Relaxed surfaces of Sr5Ta4O15 (P-3m1)

Miller indices refer to the conventional cell with roughly a = 5.7 Å, c = 11.5 Å. A slab's termination, or an adsorbate's site, needn't be the most stable one. Unless it was free, the lattice is the bulk crystal's, which may come from another functional.

A (0001) slab (15 O, 5 Sr and 4 Ta atoms), relaxed in r2SCAN with the first 6 atoms held:
24
Lattice="5.6611 0 0 -2.8306 4.9027 0 0 0 25.5577" pbc="T T F"
Ta 0 3.268 11.57
Sr 0 0 12.779
O 2.831 0 12.779
O -1.415 2.451 12.779
O 1.415 2.451 12.779
Ta 2.831 1.634 13.988
Sr 0 3.268 8.074
O 1.421 0.82 8.229
O 4.24 0.82 8.229
O 2.831 3.262 8.229
Ta 0 0 9.06
Sr 2.831 1.634 10.11
O 0 1.643 10.517
O -1.408 4.081 10.517
O 1.408 4.081 10.517
O 1.423 0.821 15.04
O 4.238 0.821 15.04
O 2.831 3.26 15.04
Sr 0 3.268 15.448
Ta 0 0 16.497
O 0 1.64 17.329
O -1.41 4.082 17.329
O 1.41 4.082 17.329
Sr 2.831 1.634 17.483

A (0001) slab with F added as an adsorbate (1 F, 15 O, 5 Sr and 4 Ta atoms, net moment 1 μB), relaxed in r2SCAN with the first 15 atoms held:
25
Lattice="5.6611 0 0 -2.8306 4.9027 0 0 0 25.5577" pbc="T T F"
Sr 0 3.268 6.824
O 1.421 0.82 6.979
O 4.24 0.82 6.979
O 2.831 3.262 6.979
Ta 0 0 7.81
Sr 2.831 1.634 8.86
O 0 1.643 9.267
O -1.408 4.081 9.267
O 1.408 4.081 9.267
Ta 0 3.268 10.32
Sr 0 0 11.529
O 2.831 0 11.529
O -1.415 2.451 11.529
O 1.415 2.451 11.529
Ta 2.831 1.634 12.738
O 4.191 0.578 13.701
O 1.268 0.943 13.705
O 3.02 3.25 13.748
Sr -0.007 3.274 14.17
Ta 5.542 0.093 15.168
O -1.086 4.842 15.783
O -0.615 1.643 16.009
O 1.795 3.714 16.092
Sr 2.811 1.72 17.127
F 1.615 0.005 18.094

A (0001) slab with F added as an adsorbate (1 F, 15 O, 5 Sr and 4 Ta atoms, net moment 1 μB), relaxed in r2SCAN with the first 15 atoms held:
25
Lattice="5.6611 0 0 -2.8306 4.9027 0 0 0 25.5577" pbc="T T F"
Sr 0 3.268 6.824
O 1.421 0.82 6.979
O 4.24 0.82 6.979
O 2.831 3.262 6.979
Ta 0 0 7.81
Sr 2.831 1.634 8.86
O 0 1.643 9.267
O -1.408 4.081 9.267
O 1.408 4.081 9.267
Ta 0 3.268 10.32
Sr 0 0 11.529
O 2.831 0 11.529
O -1.415 2.451 11.529
O 1.415 2.451 11.529
Ta 2.831 1.634 12.738
O 4.337 1.008 13.743
O 2.624 3.362 13.668
O 1.468 0.669 13.763
Sr 0.001 3.232 14.162
Ta 2.838 4.747 15.159
O 0.734 1.527 15.896
O -1.728 3.543 15.996
O 1.229 4.5 15.986
Sr 3.103 1.538 17.082
F -0.402 1.415 17.934
